Relaxed structures from a DFT study of interstitial H near the interface of amorphous Al2O3 on amorphous In3GaZn2O8

They can include metastable forms and reference structures, such as a clean host or a free molecule. Learned potentials proposed many of the starting structures, and made any amorphous part.

A periodic cell (Al52Ga10HIn30O158Zn20, charge +1), relaxed in r2SCAN:
271
Lattice="11 0 0 0 11 0 0 0 26.1985" pbc="T T T"
O 0.364 10.187 0.213
In 8.33 3.497 0.277
O 7.449 9.437 0.28
In 2.528 3.697 0.591
O 5.513 7.058 0.558
Zn 6.852 0.216 0.838
Zn 3.576 0.365 0.782
O 9.335 5.169 0.934
O 5.928 3.154 1.133
Ga 5.723 5.174 1.057
O 1.355 7.794 1.075
In 3.49 7.395 1.166
In 9.27 9.122 1.21
O 3.833 5.174 1.427
In 0.167 6.031 1.468
Zn 0.017 2.466 1.607
O 9.15 2.261 1.695
O 3.288 9.638 1.676
O 3.274 2.037 1.912
Zn 1.347 9.805 1.962
O 1.037 4.007 2.252
O 9.447 7.456 2.437
O 5.793 0.103 2.454
O 0.842 0.826 2.565
Zn 8.489 5.669 2.637
O 8.814 10.574 2.607
O 6.565 5.613 2.713
In 5.316 2.123 2.809
O 3.957 7.245 3.193
Zn 4.089 5.159 3.427
Ga 10.318 0.114 3.537
Ga 2.323 1.564 3.48
Zn 8.836 2.741 3.524
O 0.612 6.535 3.596
O 0.232 9.457 3.607
In 4.296 9.476 3.553
O 7.142 1.962 3.946
O 9.449 4.515 3.993
Ga 10.196 7.714 4.144
O 6.174 8.903 4.147
O 4.708 3.525 4.209
In 7.247 10.705 4.195
O 3.519 0.37 4.265
In 0.647 4.434 4.317
Zn 2.34 7.129 4.356
O 10.027 1.537 4.605
In 6.436 6.871 4.554
O 2.648 5.288 4.836
O 1.764 2.596 4.891
O 8.547 7.14 5.04
O 2.965 8.747 5.214
Zn 1.186 9.502 5.36
In 6.304 2.878 5.644
O 8.858 10.177 5.577
O 6.853 4.995 5.668
O 10.868 8.102 5.891
O 6.307 0.477 5.984
Zn 4.275 0.504 6.052
In 8.959 5.002 6.06
In 3.136 3.915 6.23
O 5.155 6.935 6.246
O 0.107 4.866 6.292
In 9.181 1.056 6.487
Zn 1.186 1.602 6.534
O 4.498 2.377 6.61
O 8.129 2.954 6.742
O 1.17 10.669 6.848
In 8.889 8.421 6.869
Zn 0.391 6.577 7.086
In 3.907 8.264 7.133
Zn 5.87 5.498 7.312
O 10.622 2.018 7.517
O 4.283 10.309 7.616
O 2.123 2.847 7.746
O 9.377 6.433 7.661
O 1.802 7.768 7.859
O 7.16 8.74 7.994
In 6.426 10.762 8.006
O 4.179 4.729 8.07
Ga 0.944 9.478 8.207
O 8.362 0.547 8.376
In 3.999 2.549 8.709
In 7.785 2.778 8.85
O 10.186 9.15 8.773
O 5.952 1.719 8.899
O 6.835 4.832 8.902
In 0.383 3.03 9.117
O 4.376 8.04 9.247
Zn 8.644 5.603 9.256
O 9.444 3.854 9.705
Zn 2.298 7.504 9.811
O 1.812 9.66 9.835
In 6.573 8.18 9.938
In 3.948 10.117 9.874
O 3.255 1.088 10.011
In 4.84 5.203 10.051
In 9.269 0.071 10.17
O 6.071 10.227 10.19
Ga 10.173 8.049 10.329
O 10.85 1.348 10.384
O 1.855 3.738 10.388
O 8.515 7.206 10.408
O 0.546 6.9 10.601
Zn 1.488 0.437 10.669
O 4.645 3.25 10.716
Zn 5.964 1.626 10.912
O 7.957 1.665 10.865
O 3.217 6.307 11.055
O 6.027 6.494 11.156
O 9.868 9.514 11.506
Ga 3.013 2.738 11.564
In 9.239 2.944 11.845
In 1.444 5.306 11.837
O 3.729 9.535 12.003
Zn 7.888 6.373 12.134
O 2.1 1.288 12.324
In 4.492 7.482 12.293
O 10.852 4.007 12.407
O 7.95 4.516 12.58
O 6.254 8.585 12.649
O 5.299 1.239 12.676
O 2.901 4.069 12.846
Zn 5.517 10.355 12.776
O 10.006 1.398 13.291
Ga 9.922 8.962 13.286
O 8.703 7.561 13.487
Ga 0.825 1.44 13.595
In 2.454 9.476 13.639
O 0.625 8.38 13.723
O 0.922 5.657 14.02
O 3.403 7.537 14.002
Al 10.954 4.225 14.133
Ga 5.881 2.061 14.187
O 5.678 3.907 14.24
Al 7.531 4.213 14.269
Zn 3.849 4.509 14.347
O 7.692 2.411 14.464
In 7.129 8.506 14.561
O 1.299 10.951 14.574
O 0.909 2.879 14.736
O 6.341 10.45 14.657
O 9.402 9.922 14.807
Al 0.751 7.09 14.938
O 9.436 4.5 14.997
In 9.135 1.077 15.204
O 7.274 5.706 15.34
O 3.052 9.392 15.725
O 10.205 7.251 15.848
Al 3.635 7.642 15.843
O 5.232 1.574 15.911
O 4.041 5.768 15.896
Al 8.969 5.965 15.931
O 5.613 7.685 15.933
O 1.914 6.892 16.224
Al 6.134 0.066 16.268
O 2.986 3.525 16.287
Al 9.756 8.956 16.29
Al 1.797 10.527 16.261
Al 5.765 5.854 16.375
Al 1.207 2.645 16.488
O 8.073 8.47 16.615
O 10.372 2.062 16.707
Al 2.37 5.196 16.683
O 7.813 0.398 16.787
O 2.027 1.143 16.887
Al 4.528 2.874 16.934
O 0.266 9.724 16.944
O 0.625 4.311 17.067
O 5.726 4.184 17.219
Al 9.767 3.583 17.416
O 5.49 9.86 17.39
O 8.88 5.163 17.512
Al 6.529 8.285 17.474
O 8.029 2.887 17.843
O 3.849 7.764 17.857
O 6.618 6.415 17.958
Al 7.261 4.465 18.101
O 2.571 10.265 18.233
Al 7.905 1.227 18.339
Al 4.073 9.42 18.327
O 4.189 2.028 18.43
O 2.53 5.314 18.442
Al 2.524 1.143 18.702
Al 0.813 9.629 18.677
O 1.414 2.58 18.838
Al 2.689 6.978 18.922
Al 1.087 4.385 19.071
O 6.461 0.609 19.183
O 10.17 3.51 19.226
O 1.309 8.01 19.17
O 6.814 8.565 19.239
O 10.138 9.103 19.304
O 9.303 0.897 19.387
Al 10.866 1.867 19.547
O 0.018 5.762 19.496
O 0.761 0.216 19.58
Al 7.211 6.835 19.671
Al 5.046 1.551 19.928
O 7.498 4.755 19.867
Al 10.655 7.456 19.935
Al 9.417 5.058 20.017
O 8.908 6.832 20.084
O 4.525 9.388 20.135
Al 6.372 10.021 20.274
Al 9.463 10.369 20.282
O 3.346 0.891 20.396
O 3.418 6.808 20.521
O 5.916 6.41 20.835
O 5.894 2.856 20.905
O 1.812 4.339 20.891
O 7.952 10.208 21.089
Al 4.815 7.79 21.233
O 0.401 1.927 21.3
Al 6.108 4.665 21.268
O 5.55 0.375 21.413
Al 0.926 0.215 21.463
Al 3.772 10.496 21.488
Al 2.944 5.506 21.597
O 2.053 9.851 21.576
O 9.771 4.686 21.74
O 0.169 7.443 21.653
O 10.394 10.418 21.763
O 6.147 8.758 21.988
Al 1.37 3.115 22.082
O 4.346 4.554 22.143
Al 6.414 1.736 22.227
Al 1.709 8.176 22.396
Al 0.161 5.777 22.56
O 3.631 8.301 22.555
Al 7.566 9.482 22.641
O 8.113 2.108 22.703
O 7.171 4.75 22.779
O 1.957 6.337 22.811
Al 8.723 3.835 22.886
O 2.764 2.396 22.959
O 0.71 4.102 23.324
O 3.936 10.894 23.322
O 0.976 0.434 23.468
Al 4.124 3.404 23.479
O 9.012 8.864 23.457
Al 10.473 10.015 23.456
O 5.564 2.368 23.658
O 7.016 10.902 23.677
Al 2.621 0.883 23.888
O 5.069 6.333 23.949
O 0.782 8.824 23.931
O 10.205 6.027 24.03
Al 4.22 7.779 24.096
Al 8.297 1.143 24.233
Al 6.603 5.667 24.206
Al 5.347 10.711 24.375
O 9.301 3.574 24.541
Al 9.263 7.395 24.472
O 9.786 0.294 24.588
O 7.552 7.067 24.816
Al 10.98 4.186 24.914
O 5.261 9.008 24.869
H 2.401 6.683 25.008
O 2.814 7.552 25.214
O 3.997 3.404 25.258
Al 0.474 0.756 25.364
O 2.31 0.776 25.579
O 7.421 1.742 25.641
Al 5.659 2.573 25.579
O 6.591 4.536 25.56
Al 0.794 8.537 25.705
O 5.146 0.73 25.815
O 0.384 2.515 25.829
Al 6.502 8.135 25.828
O 1.134 5.11 25.946
O 10.11 7.941 25.899

A periodic cell (Al52Ga10HIn30O158Zn20, net moment 1 μB), relaxed in r2SCAN:
271
Lattice="11 0 0 0 11 0 0 0 26.1985" pbc="T T T"
O 7.56 9.46 0.237
O 0.423 10.162 0.178
O 9.89 4.855 0.331
In 8.252 3.558 0.361
In 2.609 3.641 0.577
O 5.569 7.159 0.604
Zn 6.965 0.217 0.828
Zn 3.61 0.333 0.775
Ga 5.747 5.264 1.026
O 5.972 3.172 1.095
In 3.51 7.46 1.122
In 9.42 9.143 1.083
O 1.36 7.782 1.159
O 3.869 5.199 1.377
In 0.15 6.095 1.447
Zn 0.012 2.568 1.583
O 9.149 2.329 1.726
O 3.289 9.675 1.732
O 3.306 2.03 1.911
Zn 1.354 9.783 1.951
O 1.095 4.121 2.15
O 9.512 7.381 2.302
O 5.848 0.103 2.426
O 0.838 0.871 2.529
O 8.848 10.541 2.54
O 6.616 5.601 2.681
In 5.361 2.124 2.767
Zn 8.456 5.873 3.03
O 4.012 7.237 3.187
Zn 4.064 5.124 3.369
Ga 10.324 0.143 3.467
Ga 2.333 1.56 3.468
Zn 8.845 2.727 3.569
O 0.619 6.557 3.617
O 0.219 9.468 3.594
In 4.285 9.496 3.582
O 7.154 1.956 3.95
O 9.496 4.5 3.964
Ga 10.228 7.762 4.095
O 4.736 3.52 4.156
O 6.145 8.924 4.217
In 7.247 10.707 4.175
O 3.509 0.381 4.281
In 0.683 4.465 4.279
Zn 2.374 7.132 4.327
O 10.03 1.504 4.612
In 6.282 6.876 4.551
O 2.669 5.284 4.807
O 8.538 7.096 4.843
O 1.748 2.621 4.856
O 2.936 8.753 5.215
Zn 1.163 9.516 5.371
In 6.276 2.888 5.626
O 8.811 10.156 5.573
O 6.853 5.023 5.657
O 10.817 8.12 5.881
O 6.292 0.498 5.983
Zn 4.265 0.531 6.062
In 8.969 4.941 6.072
In 3.091 3.957 6.27
O 0.126 4.875 6.271
O 5.074 6.903 6.273
In 9.162 1.032 6.486
Zn 1.143 1.626 6.498
O 4.469 2.415 6.598
O 8.106 2.952 6.724
In 8.852 8.412 6.838
O 1.102 10.688 6.855
Zn 0.371 6.594 7.056
In 3.865 8.28 7.147
Zn 5.857 5.488 7.319
O 10.581 2.074 7.48
O 9.325 6.427 7.607
O 4.255 10.326 7.625
O 2.098 2.829 7.748
O 1.762 7.781 7.862
O 7.121 8.724 7.961
In 6.406 10.759 7.996
O 4.152 4.725 8.091
Ga 0.906 9.49 8.218
O 8.344 0.549 8.378
In 3.982 2.542 8.708
In 7.769 2.77 8.843
O 10.15 9.145 8.784
O 5.931 1.714 8.901
O 6.817 4.823 8.903
In 0.362 3.022 9.114
Zn 8.624 5.605 9.237
O 4.343 8.047 9.259
O 9.425 3.858 9.703
Zn 2.275 7.506 9.817
O 1.79 9.664 9.841
In 6.549 8.167 9.915
In 3.932 10.124 9.888
O 3.232 1.096 10.028
In 4.82 5.199 10.065
In 9.232 0.053 10.183
O 6.064 10.216 10.186
Ga 10.156 8.044 10.339
O 10.817 1.34 10.37
O 1.833 3.728 10.394
O 8.499 7.195 10.403
O 0.529 6.894 10.612
Zn 1.457 0.434 10.675
O 4.631 3.244 10.725
Zn 5.947 1.635 10.921
O 7.937 1.665 10.871
O 3.198 6.306 11.065
O 6.013 6.493 11.164
O 9.86 9.502 11.526
Ga 2.993 2.724 11.564
In 9.226 2.942 11.843
In 1.43 5.297 11.842
O 3.715 9.535 12.019
Zn 7.868 6.369 12.134
O 2.075 1.275 12.331
In 4.477 7.481 12.3
O 10.835 3.998 12.419
O 7.943 4.513 12.601
O 5.291 1.231 12.691
O 6.237 8.578 12.675
Zn 5.51 10.349 12.79
O 2.89 4.056 12.851
O 9.993 1.39 13.302
Ga 9.911 8.944 13.301
O 8.69 7.545 13.499
Ga 0.81 1.427 13.609
O 0.616 8.373 13.747
In 2.444 9.469 13.658
O 0.906 5.652 14.023
O 3.392 7.528 14.017
Al 10.943 4.216 14.144
Ga 5.87 2.046 14.207
O 5.665 3.893 14.254
Al 7.516 4.202 14.284
Zn 3.831 4.489 14.361
O 7.68 2.402 14.483
In 7.119 8.499 14.575
O 1.298 10.949 14.6
O 0.912 2.875 14.737
O 6.338 10.448 14.677
O 9.395 9.908 14.822
O 9.434 4.486 15.03
Al 0.745 7.077 14.954
In 9.124 1.063 15.214
O 7.267 5.685 15.363
O 3.041 9.377 15.742
O 5.225 1.56 15.934
O 4.03 5.752 15.91
O 10.199 7.24 15.864
Al 3.623 7.626 15.859
O 5.603 7.668 15.944
Al 8.959 5.957 15.954
O 1.906 6.873 16.237
Al 6.13 0.054 16.294
O 2.983 3.511 16.301
Al 9.751 8.945 16.306
Al 1.795 10.519 16.289
Al 5.752 5.838 16.391
Al 1.205 2.637 16.488
O 8.066 8.449 16.625
O 10.371 2.055 16.698
Al 2.362 5.182 16.711
O 7.814 0.382 16.802
O 2.014 1.139 16.915
Al 4.517 2.855 16.961
O 0.258 9.715 16.963
O 0.629 4.3 17.067
O 5.713 4.168 17.234
Al 9.764 3.572 17.409
O 5.478 9.84 17.399
O 8.874 5.155 17.539
Al 6.52 8.267 17.483
O 8.025 2.876 17.837
O 3.841 7.74 17.877
O 6.604 6.399 17.969
Al 7.248 4.449 18.113
O 2.569 10.254 18.239
Al 4.066 9.399 18.347
Al 7.904 1.219 18.353
O 4.18 2.015 18.458
O 2.53 5.298 18.473
Al 2.51 1.136 18.735
Al 0.815 9.624 18.697
O 1.421 2.59 18.876
Al 2.689 6.962 18.963
Al 1.078 4.38 19.099
O 6.455 0.603 19.179
O 10.169 3.502 19.215
O 1.309 8.001 19.173
O 6.81 8.551 19.24
O 10.146 9.105 19.331
O 9.314 0.899 19.386
O 0.004 5.764 19.449
O 0.771 0.223 19.585
Al 10.869 1.871 19.574
Al 7.192 6.826 19.688
O 7.479 4.739 19.875
Al 10.653 7.446 19.935
Al 5.042 1.538 19.96
Al 9.406 5.059 19.968
O 8.898 6.827 20.066
O 4.51 9.356 20.143
Al 6.366 9.992 20.287
Al 9.472 10.381 20.299
O 3.32 0.883 20.422
O 3.387 6.802 20.577
O 5.898 6.398 20.851
O 5.872 2.823 20.96
O 1.748 4.375 20.975
O 7.953 10.223 21.078
O 0.409 1.929 21.318
Al 6.093 4.639 21.287
Al 4.811 7.78 21.291
O 5.525 0.34 21.384
Al 0.95 0.217 21.476
Al 3.766 10.475 21.495
O 0.19 7.386 21.641
O 2.051 9.828 21.566
O 9.771 4.681 21.679
Al 2.92 5.516 21.674
O 10.402 10.446 21.777
O 6.174 8.771 21.967
Al 1.317 3.124 22.165
O 4.351 4.583 22.18
Al 6.461 1.624 22.269
Al 1.699 8.165 22.421
O 8.141 2.154 22.569
Al 0.135 5.73 22.553
O 3.628 8.295 22.593
Al 7.559 9.56 22.662
Al 8.704 3.875 22.819
O 7.154 4.798 22.798
O 1.928 6.311 22.912
O 2.762 2.44 22.995
O 3.951 10.914 23.319
O 0.589 4.072 23.401
O 1.017 0.45 23.468
Al 4.168 3.396 23.478
O 9.004 8.93 23.486
Al 10.471 10.061 23.48
O 7.003 0.052 23.57
O 5.599 2.362 23.666
Al 2.651 0.905 23.894
O 0.75 8.835 23.872
O 10.06 5.952 23.955
O 5.024 6.407 24.069
Al 8.514 1.504 24.241
Al 6.59 5.757 24.208
Al 4.143 7.869 24.209
Al 5.394 10.755 24.347
Al 9.303 7.424 24.444
O 9.219 3.308 24.453
O 9.832 0.379 24.603
O 7.587 7.122 24.805
O 5.374 9.059 24.809
Al 10.793 4.204 25.023
H 1.809 5.607 25.009
O 4.062 3.401 25.258
O 2.81 8.009 25.343
Al 0.521 0.779 25.381
O 2.35 0.821 25.589
Al 5.677 2.504 25.577
O 6.677 4.679 25.606
Al 1.034 8.497 25.638
O 7.446 1.766 25.652
O 1.355 5.137 25.733
O 5.17 0.719 25.821
O 0.44 2.544 25.847
O 10.272 7.872 25.837
Al 6.553 8.191 25.811

A periodic cell (Al52Ga10HIn30O158Zn20, net moment 1 μB), relaxed in r2SCAN:
271
Lattice="11 0 0 0 11 0 0 0 26.1985" pbc="T T T"
O 0.311 10.052 0.201
O 7.617 9.56 0.28
In 8.192 3.533 0.372
O 5.505 7.198 0.538
In 2.535 3.714 0.697
Zn 3.596 0.314 0.773
O 9.258 5.109 1.032
Zn 7.508 0.419 1.143
O 5.95 3.211 1.124
Ga 5.709 5.298 1.053
In 3.444 7.465 1.129
O 1.302 7.722 1.139
In 9.444 9.046 1.099
O 3.832 5.233 1.41
In 0.108 5.986 1.439
O 9.024 2.106 1.651
Zn 10.947 2.312 1.665
O 3.262 9.664 1.753
O 3.27 2.006 1.914
Zn 1.321 9.749 1.975
O 0.966 3.886 2.264
O 5.973 0.147 2.38
O 9.462 7.434 2.403
O 0.825 0.735 2.618
O 8.867 10.51 2.558
O 6.522 5.675 2.724
Zn 8.453 5.693 2.72
In 5.333 2.096 2.776
O 3.927 7.247 3.177
Zn 4.137 5.182 3.431
Ga 2.326 1.506 3.485
Zn 8.855 2.713 3.513
O 0.582 6.458 3.605
O 0.232 9.376 3.639
In 4.252 9.421 3.607
Ga 10.278 0.004 3.661
O 7.16 1.974 3.961
O 9.427 4.48 4.008
Ga 10.208 7.676 4.129
O 4.731 3.516 4.17
O 6.144 8.916 4.199
In 7.226 10.701 4.184
O 3.597 0.37 4.26
In 0.641 4.378 4.324
Zn 2.31 7.086 4.331
O 10.045 1.541 4.597
In 6.422 6.888 4.593
O 2.651 5.249 4.811
O 1.782 2.547 4.902
O 8.55 7.131 5.014
O 2.937 8.694 5.239
Zn 1.173 9.456 5.4
O 8.937 10.195 5.478
In 6.303 2.904 5.626
O 6.853 5.008 5.681
O 10.861 8.056 5.908
O 6.368 0.478 6.014
Zn 4.324 0.5 6.059
In 8.962 4.98 6.075
In 3.126 3.897 6.231
O 0.113 4.826 6.308
O 5.141 6.924 6.275
In 9.146 1.075 6.473
Zn 1.19 1.567 6.543
O 4.514 2.377 6.609
O 8.122 2.969 6.761
In 8.907 8.413 6.847
O 1.182 10.637 6.873
Zn 0.394 6.539 7.104
In 3.883 8.248 7.156
Zn 5.865 5.487 7.331
O 10.62 1.978 7.522
O 4.297 10.3 7.626
O 9.372 6.418 7.664
O 2.122 2.825 7.758
O 1.786 7.743 7.9
O 7.184 8.739 7.971
In 6.433 10.754 8.032
O 4.17 4.711 8.082
Ga 0.936 9.458 8.239
O 8.366 0.553 8.384
In 4.004 2.536 8.708
O 10.176 9.143 8.803
O 5.948 1.706 8.93
In 7.78 2.776 8.866
O 6.83 4.826 8.927
In 0.373 3.021 9.105
Zn 8.643 5.598 9.262
O 4.382 8.02 9.264
O 9.446 3.854 9.736
Zn 2.281 7.489 9.845
In 6.573 8.144 9.905
O 1.813 9.65 9.863
In 3.95 10.112 9.879
O 3.243 1.087 10.02
In 4.822 5.209 10.056
In 9.256 0.065 10.189
O 6.08 10.19 10.215
O 10.832 1.359 10.415
O 1.805 3.734 10.421
O 8.511 7.188 10.434
Ga 10.164 8.043 10.356
Zn 1.471 0.434 10.67
O 4.628 3.253 10.729
O 0.536 6.898 10.661
Zn 5.961 1.669 10.936
O 7.953 1.681 10.896
O 3.206 6.296 11.085
O 6.029 6.477 11.183
O 9.869 9.504 11.542
Ga 2.991 2.73 11.556
In 9.26 2.952 11.864
In 1.425 5.297 11.878
O 3.743 9.522 12.008
Zn 7.876 6.374 12.164
O 2.098 1.273 12.331
In 4.5 7.47 12.305
O 10.813 4.055 12.513
O 5.3 1.22 12.685
O 7.989 4.531 12.685
O 6.261 8.567 12.696
Zn 5.544 10.34 12.729
O 2.881 4.048 12.855
O 10.015 1.405 13.319
Ga 9.932 8.935 13.309
O 8.713 7.534 13.54
Ga 0.837 1.431 13.611
In 2.46 9.465 13.631
O 0.632 8.358 13.756
O 3.4 7.536 14.011
O 0.966 5.633 14.125
Ga 5.884 1.996 14.213
Al 10.981 4.212 14.241
O 5.638 3.852 14.264
Al 7.437 4.179 14.307
Zn 3.808 4.454 14.377
O 7.687 2.402 14.509
In 7.155 8.55 14.577
O 1.302 10.928 14.571
O 6.357 10.492 14.667
O 0.949 2.848 14.77
O 9.393 9.905 14.827
Al 0.767 7.093 14.99
In 9.159 1.071 15.223
O 9.538 4.429 15.278
O 7.292 5.643 15.406
O 3.09 9.402 15.724
Al 3.648 7.65 15.841
O 4.043 5.777 15.89
O 10.222 7.255 15.898
O 5.631 7.684 15.933
O 5.243 1.57 15.953
Al 8.967 5.993 16.014
Al 1.827 10.526 16.249
Al 6.152 0.072 16.294
O 3.014 3.535 16.284
O 1.937 6.93 16.273
Al 9.766 8.961 16.321
Al 5.752 5.861 16.399
Al 1.248 2.634 16.532
O 8.082 8.44 16.636
O 10.412 2.042 16.727
Al 2.38 5.209 16.679
O 7.838 0.385 16.801
O 2.095 1.134 16.865
O 0.292 9.732 16.927
Al 4.538 2.881 16.953
O 0.671 4.338 17.032
O 5.714 4.201 17.246
Al 9.781 3.642 17.256
O 5.501 9.864 17.4
Al 6.523 8.287 17.479
O 8.893 5.231 17.628
O 8.039 2.925 17.752
O 3.877 7.763 17.874
O 6.596 6.429 17.981
Al 7.26 4.479 18.101
O 2.587 10.269 18.233
Al 7.914 1.28 18.316
Al 4.08 9.422 18.329
O 2.551 5.313 18.441
O 4.188 2.065 18.456
Al 2.537 1.146 18.695
Al 0.825 9.645 18.658
O 1.427 2.588 18.758
Al 2.686 6.981 18.917
Al 1.083 4.389 19.032
O 10.203 3.532 19.115
O 6.457 0.692 19.162
O 1.316 8.034 19.167
O 6.797 8.593 19.243
O 10.125 9.126 19.244
O 9.303 0.927 19.355
O 0.054 5.796 19.448
O 0.767 0.235 19.532
Al 10.863 1.888 19.477
Al 7.194 6.878 19.679
O 7.489 4.738 19.868
Al 9.434 5.067 19.87
Al 10.639 7.479 19.891
Al 5.041 1.62 19.964
O 8.9 6.837 20.013
O 4.51 9.416 20.137
Al 9.45 10.391 20.238
Al 6.355 10.072 20.258
O 3.313 0.941 20.403
O 3.402 6.804 20.53
O 1.821 4.3 20.881
O 5.912 6.427 20.872
O 5.806 2.938 21.005
O 7.938 10.256 21.05
O 0.4 1.931 21.237
Al 6.242 4.69 21.261
Al 4.788 7.825 21.255
Al 0.928 0.221 21.422
O 5.537 0.441 21.37
O 2.067 9.854 21.545
Al 3.77 10.552 21.464
O 9.804 4.668 21.581
Al 2.839 5.536 21.611
O 0.084 7.491 21.613
O 10.39 10.428 21.705
O 6.124 8.828 21.973
Al 1.313 3.112 22.086
Al 6.457 1.74 22.308
O 4.221 4.732 22.428
Al 1.644 8.187 22.381
Al 0.025 5.802 22.49
O 3.59 8.227 22.588
Al 7.519 9.622 22.641
O 8.119 2.346 22.672
O 7.163 4.91 22.832
O 1.794 6.333 22.779
O 2.697 2.387 23.006
Al 8.82 4.132 22.964
O 0.566 4.062 23.331
O 3.954 10.894 23.288
O 0.96 0.416 23.414
H 4.549 5.834 23.4
O 8.95 8.955 23.446
Al 10.432 10.052 23.409
O 7 0.136 23.542
Al 4.051 3.366 23.555
O 5.526 2.406 23.688
O 9.7 5.928 23.709
Al 2.6 0.817 23.883
O 0.706 8.826 23.854
O 5.007 6.479 24.032
Al 8.479 1.518 24.241
Al 4.113 8.041 24.231
Al 6.643 5.818 24.273
Al 9.213 7.445 24.39
Al 5.399 10.852 24.365
O 9.784 0.351 24.554
O 9.303 3.385 24.592
O 7.509 7.23 24.849
O 5.394 9.135 24.814
Al 0.041 3.822 24.986
O 3.96 3.416 25.32
O 2.788 8.064 25.342
Al 0.471 0.6 25.377
O 2.281 0.592 25.557
O 7.397 1.802 25.627
Al 5.603 2.515 25.624
O 6.589 4.713 25.605
Al 0.978 8.407 25.62
O 5.047 0.798 25.784
O 10.24 7.742 25.772
O 0.377 2.307 25.897
Al 6.549 8.329 25.91
O 1.004 4.932 25.967
